Relaxed point defects in TlTcO3 (Pm-3m)

Each is one defect in a periodic cell, named by the atoms that it adds and removes. Nearby atoms may have rearranged, and its site needn't be the most stable one. Unless it was free, the lattice is the bulk crystal's, which may come from another functional.

One O vacancy (O47Tc16Tl16), relaxed in r2SCAN:
79
Lattice="7.9007 -7.9066 0 7.9007 0 7.9066 15.8014 -15.8132 15.8132" pbc="T T T"
Tl 7.923 -7.907 0.024
O 5.936 -5.94 0
Tc 5.929 -5.929 1.977
O 5.926 -3.953 1.977
O 3.919 -1.984 1.977
Tl 7.923 -7.907 3.929
O 5.936 -5.94 3.954
Tl 7.872 -3.922 3.988
O 5.915 -1.967 3.954
Tc 9.876 -9.882 5.92
O 11.849 -9.874 5.918
O 9.876 -7.907 5.888
O 7.902 -5.94 5.918
Tc 9.876 -5.932 5.92
O 11.849 -5.94 5.918
O 5.926 -3.953 5.93
O 9.876 -3.953 5.93
Tc 5.926 -1.967 5.93
O 7.902 -1.967 5.942
O 5.926 0 5.93
Tl 11.88 -11.828 7.872
O 9.876 -9.853 7.902
O 13.837 -9.873 7.906
Tl 11.864 -7.907 7.893
O 9.876 -5.96 7.902
Tl 7.872 -3.985 7.872
O 9.876 -2.005 7.927
O 15.793 -13.867 9.883
O 13.826 -11.86 9.883
O 11.859 -9.853 9.883
Tc 13.83 -9.885 9.883
O 15.833 -9.89 9.883
Tc 9.876 -9.831 9.883
O 9.876 -7.907 9.883
O 13.863 -7.907 9.883
Tc 9.876 -5.983 9.883
O 11.859 -5.96 9.883
O 9.876 -4.03 9.883
Tc 9.876 -2.193 9.883
O 17.777 -9.912 11.839
Tl 19.781 -19.735 11.894
O 17.777 -17.76 11.865
O 17.777 -13.867 11.865
Tl 15.772 -11.892 11.894
Tl 19.781 -11.892 11.894
O 13.837 -9.873 11.86
Tl 11.864 -7.907 11.874
Tc 17.777 -17.788 13.846
O 19.75 -17.78 13.849
O 15.803 -13.847 13.849
Tc 17.777 -13.838 13.846
O 19.75 -13.847 13.849
O 13.826 -11.86 13.837
O 17.777 -11.86 13.837
Tc 13.826 -9.874 13.837
O 15.803 -9.874 13.824
O 13.826 -7.907 13.837
Tc 13.826 -5.94 13.837
O 17.777 -15.813 13.879
O 21.716 -17.78 15.813
Tl 19.729 -15.813 15.838
O 17.777 -13.808 15.834
O 21.716 -13.847 15.813
Tl 15.772 -11.828 15.779
Tl 15.788 -7.907 15.8
O 23.734 -21.737 17.79
Tc 21.723 -17.791 17.79
O 23.694 -17.76 17.79
O 21.69 -15.813 17.79
O 19.72 -13.83 17.79
Tc 21.723 -13.835 17.79
Tc 17.777 -13.62 17.79
O 17.777 -11.783 17.79
O 25.677 -21.715 19.746
Tl 19.729 -15.813 19.742
Tl 23.689 -15.813 19.78
O 21.716 -13.847 19.767
Tc 21.727 -13.846 21.743
Tl 27.681 -19.799 23.686
